Relaxed surfaces of HoSbO4 (P-1)

Miller indices refer to the conventional cell with roughly a = 5.3 Å, b = 7.5 Å, c = 7.6 Å, alpha = 81.2°, beta = 88.1°, gamma = 89.7°. A slab's termination, or an adsorbate's site, needn't be the most stable one. Unless it was free, the lattice is the bulk crystal's, which may come from another functional.

A (001) slab (8 Ho, 32 O and 8 Sb atoms), relaxed in r2SCAN+rVV10:
48
Lattice="5.3058 0 0 0.0388 7.4295 0 0 0 28.5565" pbc="T T F"
O 0.285 3.169 7.709
O 2.882 6.886 7.705
Ho 4.107 1.591 8.153
O 3.006 3.608 8.212
Ho 4.356 5.309 8.151
O 0.173 7.317 8.201
Sb 1.45 3.248 9.29
Sb 1.722 6.965 9.295
O 2.25 1.421 9.354
O 0.905 5.136 9.363
O 5.041 2.435 10.091
O 3.442 6.163 10.078
O 2.374 3.48 11.057
O 0.796 7.211 11.056
O 3.516 0.849 11.829
Sb 4.101 2.728 11.799
O 4.93 4.55 11.809
Sb 4.381 6.46 11.793
O 2.87 6.082 12.932
O 0.258 2.358 13.035
Ho 1.476 4.423 13.113
Ho 1.73 0.693 13.277
O 0.19 6.535 13.442
O 3.004 2.842 13.46
O 3.024 0.5 15.096
O 0.57 4.236 15.115
Ho 4.297 2.649 15.279
Ho 4.591 6.348 15.443
O 0.464 0.984 15.522
O 3.197 4.69 15.624
O 2.512 2.493 16.727
O 1.137 6.222 16.747
Sb 1.927 0.614 16.757
Sb 1.686 4.312 16.764
O 5.271 3.561 17.501
O 3.693 7.292 17.499
O 0.987 0.907 18.465
O 2.624 4.609 18.478
O 3.778 1.921 19.203
O 5.161 5.635 19.194
Sb 4.578 0.094 19.267
Sb 4.345 3.807 19.261
O 3.06 7.163 20.345
Ho 1.921 1.751 20.404
O 0.588 3.454 20.356
Ho 1.711 5.463 20.406
O 0.436 0.173 20.847
O 3.185 3.886 20.851

A (102) slab (16 Ho, 64 O and 16 Sb atoms), relaxed in r2SCAN+rVV10:
96
Lattice="7.4296 0 0 1.0599 12.7659 0 0 0 27.4699" pbc="T T F"
O 3.535 11.286 7.651
O 1.279 1.661 8.034
O 6.73 4.711 8.181
O 5.206 1.655 8.331
O 5.067 7.101 8.321
O 2.561 8.451 8.301
Ho 3.16 0.514 8.551
O 3.426 4.858 8.562
O 8.234 10.759 8.717
Ho 1.411 3.616 8.926
Sb 3.2 6.744 8.888
Ho 6.995 0.569 8.981
O 1.281 6.096 8.999
Sb 6.766 6.442 9.023
Sb 2.763 10.325 9.073
O 6.035 11.986 9.187
Ho 5.132 3.502 9.306
Sb 6.492 10.171 9.452
O 7.181 8.296 9.601
O 4.628 9.601 9.698
O 3.038 2.394 9.928
O 2.768 12.208 9.936
O 7.224 2.763 10.137
O 6.083 5.547 10.608
O 3.458 6.944 10.794
O 2.347 9.787 10.943
O 6.775 0.431 11.241
O 6.591 10.231 11.381
O 5.066 2.914 11.54
O 2.437 4.273 11.526
Ho 4.374 8.939 11.842
O 3.576 0.552 11.917
Sb 3.173 2.442 11.891
Sb 6.904 2.289 12.012
O 0.837 6.531 11.995
Ho 2.612 12.242 12.089
Ho 8.161 8.833 12.19
O 1.345 1.755 12.312
Sb 2.687 5.988 12.398
Sb 6.449 5.85 12.522
O 6.095 7.754 12.471
Ho 6.338 12.141 12.489
O 7.195 4.036 12.878
O 4.54 5.437 12.911
O 4.17 10.807 12.963
O 2.809 7.894 13.054
O 1.009 11.139 13.203
O 6.234 1.255 13.616
O 3.454 2.713 13.854
O 2.309 5.594 14.266
O 7.939 8.84 14.416
O 6.578 5.927 14.507
O 6.208 11.297 14.559
O 3.553 12.698 14.592
Sb 4.299 10.884 14.947
Ho 4.409 4.593 14.981
O 4.653 8.98 14.999
Sb 8.061 10.746 15.072
O 0.913 2.213 15.157
Ho 2.587 7.901 15.28
Ho 0.706 4.492 15.381
Sb 2.784 1.679 15.458
O 2.482 10.203 15.474
Sb 6.515 1.526 15.579
O 6.112 3.416 15.553
Ho 6.374 7.795 15.628
O 4.622 1.054 15.93
O 8.311 12.461 15.944
O 4.157 6.502 16.089
O 2.913 3.537 16.229
O 0.971 6.946 16.527
O 7.29 9.79 16.676
O 4.665 11.187 16.862
O 2.464 1.205 17.333
O 6.65 1.574 17.542
O 0.55 4.526 17.534
O 6.12 7.133 17.772
O 3.567 8.438 17.869
Sb 4.256 6.563 18.018
Ho 4.556 0.466 18.164
O 4.712 4.748 18.283
Sb 0.556 6.409 18.397
Sb 3.982 10.292 18.447
Ho 0.847 0.352 18.544
Ho 2.693 3.399 18.489
O 2.037 10.638 18.471
Sb 7.548 9.99 18.582
O 2.514 5.975 18.753
Ho 6.528 3.454 18.919
O 7.322 11.876 18.908
O 4.482 2.313 19.139
O 5.681 9.633 19.149
O 0.757 8.283 19.169
O 4.018 12.023 19.288
O 0.979 2.307 19.435
O 7.213 5.448 19.819

A (10-2) slab (16 Ho, 64 O and 16 Sb atoms), relaxed in r2SCAN+rVV10:
96
Lattice="7.4296 0 0 1.1707 13.1505 0 0 0 27.0811" pbc="T T F"
O 2.294 8.053 7.704
O 5.502 1.602 8.091
O 3.521 4.852 8.089
O 3.347 10.973 8.207
O 8.302 12.332 8.249
O 7.051 4.883 8.337
O 1.36 1.44 8.453
O 5.187 8.66 8.609
Ho 3.394 2.754 8.797
Ho 1.647 5.992 8.778
Sb 2.749 12.702 8.811
O 3.512 0.206 8.893
Ho 5.237 5.96 8.889
Sb 3.171 9.085 9.018
Sb 6.625 13.022 8.958
Ho 7.092 2.897 9.135
O 7.287 7.354 9.545
Sb 6.874 9.238 9.461
O 6.215 11.16 9.62
O 1.296 9.804 9.674
O 1.756 3.885 9.764
O 3.275 7.194 9.899
O 5.021 3.486 10.028
O 6.186 0.75 10.527
O 2.507 12.513 10.721
O 3.61 9.765 10.8
O 5.455 5.869 11.081
O 2.38 2.043 11.375
O 7.188 3.397 11.371
O 6.773 9.237 11.393
O 1.286 5.782 11.541
Sb 1.643 3.865 11.732
Sb 5.368 4.027 11.866
Ho 1.6 10.417 11.878
O 5.167 12.985 11.894
Ho 3.338 6.803 12.013
Ho 5.225 10.723 11.955
Ho 7.019 7.091 12.075
O 3.481 4.538 12.156
Sb 2.115 0.35 12.299
Sb 5.829 0.484 12.441
O 7.335 11.717 12.527
O 1.826 8.354 12.658
O 0.279 0.923 12.849
O 5.094 2.311 12.798
O 4.962 7.883 12.979
O 3.204 11.585 12.957
O 6.123 5.081 13.399
O 1.362 3.671 13.682
O 2.523 0.869 14.102
O 5.452 10.318 14.124
O 7.206 7.829 14.232
O 2.391 6.441 14.283
O 5.659 0.398 14.423
Sb 1.656 8.268 14.64
O 1.321 10.186 14.554
Sb 5.37 8.402 14.782
O 4.004 4.214 14.925
Ho 0.466 1.661 15.006
Ho 4.147 1.95 15.068
Ho 3.43 11.18 15.126
Sb 2.117 4.725 15.215
O 3.489 8.918 15.187
Ho 7.055 11.486 15.203
Sb 5.842 4.888 15.349
O 6.199 2.971 15.54
O 7.726 5.355 15.71
O 5.105 6.71 15.706
O 1.883 12.666 15.688
O 2.03 2.883 16
O 5.046 12.138 16.281
O 6.149 9.39 16.36
O 1.299 8.002 16.555
O 2.464 5.266 17.053
O 4.21 1.558 17.182
O 5.729 4.867 17.317
O 7.359 12.098 17.407
O 0.198 1.398 17.536
O 2.441 10.743 17.461
Sb 1.782 12.665 17.62
Ho 7.822 5.855 17.947
Sb 2.031 8.881 18.123
Sb 5.485 12.818 18.063
Ho 2.248 2.793 18.192
O 3.973 8.547 18.188
Ho 5.838 2.76 18.303
Ho 4.091 5.998 18.284
Sb 5.907 9.201 18.27
O 2.298 0.092 18.472
O 6.125 7.312 18.628
O 0.434 3.869 18.744
O 7.784 9.571 18.832
O 5.309 10.93 18.874
O 3.964 3.9 18.992
O 1.983 7.15 18.991
O 5.191 0.699 19.377

A (010) slab (8 Ho, 32 O and 8 Sb atoms), relaxed in r2SCAN+rVV10:
48
Lattice="5.3058 0 0 -0.2406 7.5189 0 0 0 29.137" pbc="T T F"
O 1.916 1.5 7.664
O 5.008 4.845 8.085
Ho 3.706 2.645 8.185
O 4.737 0.284 8.533
O 2.543 4.462 8.523
Sb 3.68 6.032 8.779
Sb 1.237 0.964 9.37
O 1.933 6.725 9.444
O 0.01 2.529 9.674
O 2.673 2.114 10.075
Ho 0.992 4.468 10.054
O 4.515 5.819 10.518
O 0.686 0.651 11.296
Ho 4.133 1.906 11.695
O 2.329 4.542 11.778
O 4.965 3.87 12.2
O 2.976 7.287 12.323
Sb 3.874 5.524 12.377
Sb 1.466 0.352 13.123
O 0.283 6.142 13.203
O 2.554 2.034 13.269
O 0.008 1.518 13.692
Ho 1.285 3.792 13.749
O 3.057 5.193 14.153
O 2.085 0.124 14.984
Ho 3.858 1.525 15.388
O 5.135 3.8 15.445
O 2.589 3.283 15.868
O 4.619 6.694 15.934
Sb 3.677 4.965 16.014
O 1.926 5.55 16.814
Sb 1.028 7.312 16.76
O 0.178 1.447 16.937
O 2.814 0.775 17.359
Ho 1.009 3.412 17.442
O 4.457 4.667 17.841
O 0.387 7.017 18.619
Ho 4.151 0.849 19.083
O 2.47 3.203 19.062
O 5.132 2.788 19.463
O 2.97 6.111 19.693
Sb 3.905 4.353 19.767
Sb 1.222 6.805 20.358
O 2.6 0.855 20.614
O 0.406 5.034 20.604
Ho 1.436 2.672 20.952
O 0.134 0.472 21.052
O 3.227 3.818 21.473

A (001) slab (12 Ho, 48 O and 12 Sb atoms), relaxed in r2SCAN+rVV10 with the first 30 atoms held:
72
Lattice="5.3058 0 0 0.0388 7.4295 0 0 0 35.9924" pbc="T T F"
Ho 1.731 0.691 13.289
O 0.171 6.541 13.432
O 3.026 2.847 13.451
O 3.002 0.496 15.106
O 0.589 4.231 15.125
Ho 4.297 2.651 15.268
Ho 4.592 6.359 15.435
O 0.449 0.986 15.531
O 3.218 4.692 15.639
O 2.518 2.492 16.725
Sb 1.903 0.624 16.78
Sb 1.709 4.318 16.779
O 1.134 6.218 16.752
O 5.299 3.555 17.5
O 3.676 7.3 17.484
O 0.969 0.901 18.493
O 2.631 4.585 18.508
Sb 4.559 0.138 19.214
Sb 4.366 3.832 19.212
O 5.173 5.668 19.241
O 3.75 1.965 19.267
O 3.089 7.194 20.353
O 0.514 3.47 20.462
Ho 1.715 5.527 20.558
Ho 1.972 1.805 20.724
O 0.373 0.226 20.868
O 3.267 3.961 20.887
O 3.242 1.61 22.542
O 0.83 5.345 22.561
Ho 4.537 3.765 22.704
O 0.286 3.165 7.7
O 2.88 6.882 7.697
Ho 4.106 1.587 8.141
Ho 4.354 5.306 8.14
O 3.006 3.605 8.201
O 0.171 7.315 8.192
O 2.251 1.418 9.345
Sb 1.45 3.245 9.281
Sb 1.719 6.962 9.287
O 0.903 5.133 9.352
O 5.044 2.43 10.081
O 3.438 6.157 10.069
O 2.376 3.477 11.049
O 0.791 7.207 11.046
O 3.511 0.848 11.826
Sb 4.106 2.724 11.788
O 4.931 4.548 11.803
Sb 4.374 6.458 11.782
O 2.863 6.079 12.926
O 0.267 2.356 13.026
Ho 1.474 4.418 13.11
Ho 4.794 0.039 22.883
O 0.696 2.1 22.967
O 3.445 5.807 23.067
Sb 2.163 1.732 24.205
O 2.758 3.609 24.166
Sb 1.933 5.428 24.21
O 1.376 7.338 24.19
O 3.893 0.98 24.943
O 0.21 4.679 24.946
O 1.225 2.027 25.912
O 2.87 5.729 25.923
O 4.018 3.039 26.648
O 0.098 6.753 26.641
Sb 4.818 1.212 26.712
Sb 4.588 4.924 26.705
O 3.263 0.851 27.791
O 0.83 4.571 27.8
Ho 2.162 2.869 27.851
Ho 1.953 6.58 27.852
O 0.677 1.292 28.292
O 3.428 5.004 28.296
